Relaxed crystal structures

Mg3Ti9O20 (Cm), relaxed in r2SCAN:
{"group": "Cm", "cell": {"a": 7.509, "b": 20.01, "c": 5.209, "beta": 111.1}, "sites": [["Mg", "2a", 0, 0, 0], ["Mg", "4b", 0.1937, 0.2504, 0.7793], ["Ti", "2a", 0.4992, 0, 0.9995], ["Ti", "4b", 0.0267, 0.3405, 0.1149], ["Ti", "4b", 0.0299, 0.1578, 0.121], ["Ti", "4b", 0.1608, 0.0932, 0.6547], ["Ti", "4b", 0.166, 0.4064, 0.66], ["O", "2a", 0.2165, 0, 0.8396], ["O", "2a", 0.7011, 0, 0.8355], ["O", "4b", 0.0712, 0.4344, 0.2914], ["O", "4b", 0.0735, 0.0684, 0.2978], ["O", "4b", 0.1185, 0.1819, 0.4806], ["O", "4b", 0.1192, 0.3196, 0.478], ["O", "4b", 0.2519, 0.1567, 0.0147], ["O", "4b", 0.2522, 0.3442, 0.011], ["O", "4b", 0.4398, 0.0913, 0.7664], ["O", "4b", 0.4399, 0.4093, 0.7612], ["O", "4b", 0.4861, 0.2496, 0.949]]}

Mg3Ti9O20 (Cm), relaxed in PBEsol:
{"group": "Cm", "cell": {"a": 7.501, "b": 19.963, "c": 5.19, "beta": 111.15}, "sites": [["Mg", "2a", 0, 0, 0], ["Mg", "4b", 0.195, 0.2505, 0.7824], ["Ti", "2a", 0.4986, 0, 0.9972], ["Ti", "4b", 0.027, 0.341, 0.114], ["Ti", "4b", 0.0304, 0.1575, 0.1212], ["Ti", "4b", 0.162, 0.0936, 0.6566], ["Ti", "4b", 0.1668, 0.4062, 0.661], ["O", "2a", 0.2195, 0, 0.8434], ["O", "2a", 0.6994, 0, 0.836], ["O", "4b", 0.0718, 0.4353, 0.2903], ["O", "4b", 0.0746, 0.0682, 0.2998], ["O", "4b", 0.1186, 0.182, 0.4818], ["O", "4b", 0.12, 0.3199, 0.4783], ["O", "4b", 0.2529, 0.1564, 0.0161], ["O", "4b", 0.2528, 0.3445, 0.0115], ["O", "4b", 0.4411, 0.0911, 0.7675], ["O", "4b", 0.44, 0.4097, 0.7614], ["O", "4b", 0.4878, 0.2496, 0.9535]]}
